Relaxed point defects in HfScN3Li2 (P21/c)

Each is one defect in a periodic cell, named by the atoms that it adds and removes. Nearby atoms may have rearranged, and its site needn't be the most stable one. Unless it was free, the lattice is the bulk crystal's, which may come from another functional.

One N vacancy (Hf16Li32N47Sc16), relaxed in r2SCAN:
111
Lattice="6.9679 -6.4488 5.4439 6.9679 6.4488 5.4439 11.4114 0 21.7725" pbc="T T T"
Li 4.019 0.85 3.286
Li 3.974 -2.453 3.357
Sc 5.758 -4.044 4.676
Hf 5.713 -0.779 4.686
Sc 5.78 2.406 4.687
N 4.428 0.778 5.302
N 4.431 -2.391 5.357
N 6.664 -4.018 6.84
N 6.658 -0.807 6.778
N 6.653 2.425 6.836
Sc 5.127 0.822 7.4
N 8.864 -5.597 8.256
N 8.866 0.822 8.254
N 8.881 4.003 8.31
Li 10.99 0.844 8.733
Li 11.014 -2.452 8.823
Sc 7.459 -0.75 8.949
Hf 7.579 2.449 8.915
Hf 7.467 -4.116 8.955
N 6.026 0.791 9.552
Hf 12.707 -0.78 10.137
Li 9.324 -5.671 10.245
Li 9.322 0.764 10.242
Li 9.292 4.065 10.337
Li 9.288 -2.392 10.397
N 11.398 0.78 10.745
N 11.4 -2.392 10.799
N 8.235 -0.779 11.013
N 8.243 2.393 10.974
Li 10.365 -4.073 11.435
Li 10.351 2.387 11.441
Li 10.318 -0.765 11.518
Li 10.31 5.676 11.53
Hf 6.944 0.795 11.65
N 13.619 -0.803 12.215
Sc 12.087 0.813 12.834
Hf 12.07 -2.439 12.851
Hf 12.074 4.011 12.859
Li 8.658 -0.848 13.042
Li 8.701 2.453 12.971
N 10.769 -4.002 13.464
N 10.771 -0.831 13.52
N 10.766 2.448 13.466
N 10.767 5.614 13.524
Li 9.682 -2.454 14.246
Li 9.722 0.835 14.165
Sc 14.509 -0.839 14.365
N 12.993 -2.421 14.936
N 13.006 4.021 14.931
N 13.008 0.828 14.985
Sc 11.48 -4.04 15.567
Hf 11.433 -0.796 15.579
Sc 11.451 2.411 15.574
N 10.142 -2.387 16.237
N 10.142 0.774 16.187
N 15.205 2.392 16.399
N 15.212 -0.781 16.477
Sc 13.876 -2.41 17.092
Hf 13.916 0.765 17.106
Sc 13.861 4.042 17.079
N 12.363 -4.025 17.72
N 12.365 -0.794 17.651
N 12.355 2.427 17.728
Sc 10.846 0.817 18.293
Li 15.671 2.462 18.399
Li 15.63 -0.847 18.504
N 14.586 -5.62 19.138
N 14.591 0.835 19.137
N 14.58 -2.448 19.198
N 14.581 4.002 19.186
Li 16.69 0.847 19.607
Li 16.649 -2.454 19.688
Hf 13.286 -4.009 19.809
Sc 13.244 -0.822 19.82
Hf 13.289 2.436 19.787
N 11.727 0.798 20.441
Hf 18.386 -0.782 21.026
Li 15.032 -5.685 21.139
Li 15.033 0.777 21.138
Li 14.995 -2.384 21.22
Li 14.985 4.065 21.22
N 17.106 0.781 21.631
N 17.096 -2.392 21.687
N 13.946 -0.773 21.915
N 13.941 2.402 21.859
Li 16.055 -4.07 22.332
Li 16.073 2.395 22.32
Li 16.014 -0.767 22.416
Li 16.032 5.665 22.406
Hf 12.641 0.793 22.52
N 19.32 -0.799 23.105
Hf 17.771 -2.44 23.741
Sc 17.814 0.818 23.737
Hf 17.783 4.007 23.744
Li 14.423 2.411 23.828
Li 14.362 -0.831 23.937
N 16.474 2.452 24.349
N 16.472 -4.002 24.354
N 16.47 -0.831 24.41
N 16.473 5.613 24.407
Sc 20.212 -0.812 25.24
N 18.696 -2.425 25.831
N 18.699 4.024 25.821
N 18.694 0.799 25.886
N 20.916 2.387 27.304
N 20.907 -0.791 27.363
Sc 19.526 -2.409 27.87
Hf 19.607 0.779 27.967
Sc 19.581 4.043 27.975
Li 21.37 2.446 29.297
Li 21.363 -0.783 29.354
